Relaxed crystal structures

Li2As (Fm-3m), relaxed in r2SCAN:
{"group": "Fm-3m", "cell": {"a": 6.033}, "sites": [["As", "4a", 0, 0, 0], ["Li", "8c", 0.25, 0.25, 0.25]]}

RuSi2 (Fm-3m), relaxed in r2SCAN:
{"group": "Fm-3m", "cell": {"a": 5.634}, "sites": [["Ru", "4a", 0, 0, 0], ["Si", "8c", 0.25, 0.25, 0.25]]}
